Relaxed structures: Fm-3m Pt(111) on Pnma Ca2Ge(001)

11 cells of Pt(111) on 2 of Ca2Ge(001), with [2-31] along [100]; the film is strained by +4.4% and −4.6% in the plane and +0.1% along its normal. The learned potential PET-MAD placed the film on the substrate, for up to three pairs of terminations. DFT then relaxed up to 6 Å on each side of the interface, with the rest of the substrate held and the rest of the film rigid, and the same atoms of each slab alone.

The interface (Ca40Ge20Pt66), relaxed in r2SCAN+rVV10:
126
Lattice="0 7.6155 0 -9.6456 0 0 0 0 48" pbc="T T F"
Ca -6.029 3.532 6.935
Ca -1.206 3.532 6.935
Ge -8.443 1.95 7.594
Ge -3.62 1.95 7.594
Ca -8.449 6.615 7.593
Ca -3.626 6.615 7.593
Ca -6.031 1.082 9.096
Ca -1.208 1.082 9.096
Ge -6.037 5.694 9.218
Ge -1.214 5.694 9.218
Ca -8.441 3.701 9.985
Ca -3.619 3.701 9.985
Ca -8.437 7.516 11.264
Ca -3.615 7.516 11.264
Ge -6.029 1.931 11.943
Ge -1.206 1.931 11.943
Ca -6.029 4.983 12.184
Ca -1.206 4.983 12.184
Ca -8.44 2.633 13.557
Ca -3.617 2.633 13.557
Ge -8.44 5.685 13.798
Ge -3.617 5.685 13.798
Ca -6.029 0.141 14.476
Ca -1.206 0.141 14.476
Ca -6.029 3.948 15.766
Ca -1.206 3.948 15.766
Ge -8.44 1.877 16.443
Ge -3.617 1.877 16.443
Ca -8.44 6.441 16.684
Ca -3.617 6.441 16.684
Ca -6.029 1.175 18.057
Ca -1.206 1.175 18.057
Ge -6.029 5.738 18.298
Ge -1.206 5.738 18.298
Ca -8.44 3.667 18.975
Ca -3.617 3.667 18.975
Ca -8.44 7.475 20.265
Ca -3.617 7.475 20.265
Ge -6.029 1.931 20.942
Ge -1.206 1.931 20.942
Ca -6.029 4.983 21.183
Ca -1.206 4.983 21.183
Ca -8.44 2.633 22.556
Ca -3.617 2.633 22.556
Ge -8.44 5.685 22.797
Ge -3.617 5.685 22.797
Ca -1.333 0.15 23.534
Ca -5.891 0.155 23.532
Ca -1.324 3.992 24.601
Ca -5.883 3.98 24.678
Ge -8.475 1.708 25.222
Ge -3.662 1.696 25.32
Ca -8.393 6.48 25.787
Ca -3.642 6.878 27.121
Ca -0.999 1.122 27.261
Ca -6.337 1.284 27.324
Ca -8.591 3.511 27.472
Ca -3.45 3.501 27.592
Ge -6.233 5.336 27.686
Ge -0.909 5.645 27.824
Pt -7.587 6.728 29.247
Pt -3.187 0.499 29.631
Pt -8.436 1.722 29.648
Pt -6.656 3.749 29.579
Pt -4.93 5.97 29.646
Pt -1.391 2.532 29.658
Pt -2.383 5.238 29.725
Pt -0.579 7.335 29.67
Pt -9.317 4.654 29.819
Pt -5.803 1.036 29.946
Pt -4.078 3.069 30.063
Pt -8.629 0.116 31.941
Pt -1.616 0.848 31.995
Pt -6.939 2.291 32.032
Pt -9.542 2.948 32.013
Pt -7.801 5.022 31.993
Pt -3.424 6.399 31.992
Pt -2.51 3.625 32.129
Pt -5.183 4.353 32.086
Pt -0.802 5.732 32.102
Pt -6.055 7.028 32.055
Pt -4.27 1.462 32.188
Pt -7.15 0.641 34.262
Pt -0.12 1.327 34.26
Pt -2.743 2.006 34.325
Pt -5.401 2.718 34.32
Pt -8.028 3.405 34.294
Pt -0.994 4.099 34.316
Pt -3.642 4.801 34.322
Pt -6.293 5.472 34.295
Pt -8.894 6.194 34.302
Pt -1.893 6.882 34.298
Pt -4.524 7.525 34.34
Pt -3.01 0.415 36.539
Pt -5.641 1.108 36.539
Pt -8.271 1.8 36.539
Pt -1.256 2.493 36.539
Pt -3.887 3.185 36.539
Pt -6.518 3.877 36.539
Pt -9.148 4.569 36.539
Pt -2.133 5.262 36.539
Pt -4.764 5.954 36.539
Pt -7.394 6.646 36.539
Pt -0.38 7.339 36.539
Pt -8.491 0.206 38.782
Pt -1.476 0.898 38.782
Pt -4.106 1.59 38.782
Pt -6.737 2.283 38.782
Pt -9.368 2.975 38.782
Pt -2.353 3.667 38.782
Pt -4.983 4.359 38.782
Pt -7.614 5.052 38.782
Pt -0.599 5.744 38.782
Pt -3.229 6.436 38.782
Pt -5.86 7.129 38.782
Pt -6.943 0.69 41.058
Pt -9.574 1.382 41.058
Pt -2.559 2.074 41.058
Pt -5.189 2.767 41.058
Pt -7.82 3.459 41.058
Pt -0.805 4.151 41.058
Pt -3.436 4.844 41.058
Pt -6.066 5.536 41.058
Pt -8.697 6.228 41.058
Pt -1.682 6.92 41.058
Pt -4.312 7.613 41.058

The strained slab of Fm-3m Pt(111) alone (Pt66), relaxed in r2SCAN+rVV10:
66
Lattice="0 7.6155 0 -9.6456 0 0 0 0 25.6" pbc="T T F"
Pt -3.191 0.369 7.206
Pt -5.821 1.06 7.206
Pt -8.451 1.752 7.207
Pt -1.436 2.444 7.207
Pt -4.067 3.136 7.207
Pt -6.698 3.83 7.207
Pt -9.329 4.523 7.207
Pt -2.315 5.215 7.207
Pt -4.945 5.909 7.207
Pt -7.575 6.6 7.207
Pt -0.56 7.292 7.206
Pt -8.659 0.159 9.469
Pt -1.644 0.851 9.469
Pt -4.274 1.544 9.469
Pt -6.905 2.236 9.468
Pt -9.535 2.928 9.468
Pt -2.52 3.621 9.468
Pt -5.151 4.313 9.468
Pt -7.782 5.005 9.469
Pt -0.767 5.697 9.469
Pt -3.398 6.39 9.469
Pt -6.028 7.082 9.469
Pt -7.133 0.644 11.695
Pt -0.118 1.337 11.695
Pt -2.748 2.029 11.695
Pt -5.379 2.721 11.695
Pt -8.01 3.413 11.695
Pt -0.995 4.106 11.695
Pt -3.625 4.798 11.695
Pt -6.256 5.49 11.695
Pt -8.886 6.183 11.695
Pt -1.871 6.875 11.695
Pt -4.502 7.567 11.695
Pt -2.967 0.434 13.923
Pt -5.597 1.127 13.923
Pt -8.228 1.819 13.923
Pt -1.213 2.511 13.923
Pt -3.844 3.204 13.923
Pt -6.474 3.896 13.923
Pt -9.105 4.588 13.923
Pt -2.09 5.281 13.923
Pt -4.721 5.973 13.923
Pt -7.351 6.665 13.923
Pt -0.336 7.358 13.923
Pt -8.447 0.225 16.166
Pt -1.432 0.917 16.166
Pt -4.063 1.609 16.166
Pt -6.694 2.302 16.166
Pt -9.324 2.994 16.166
Pt -2.309 3.686 16.166
Pt -4.94 4.378 16.166
Pt -7.571 5.071 16.166
Pt -0.555 5.763 16.166
Pt -3.186 6.455 16.166
Pt -5.817 7.148 16.166
Pt -4.269 0.016 18.442
Pt -6.9 0.709 18.442
Pt -9.53 1.401 18.442
Pt -2.515 2.093 18.442
Pt -5.146 2.786 18.442
Pt -7.777 3.478 18.442
Pt -0.762 4.17 18.442
Pt -3.392 4.863 18.442
Pt -6.023 5.555 18.442
Pt -8.653 6.247 18.442
Pt -1.638 6.939 18.442
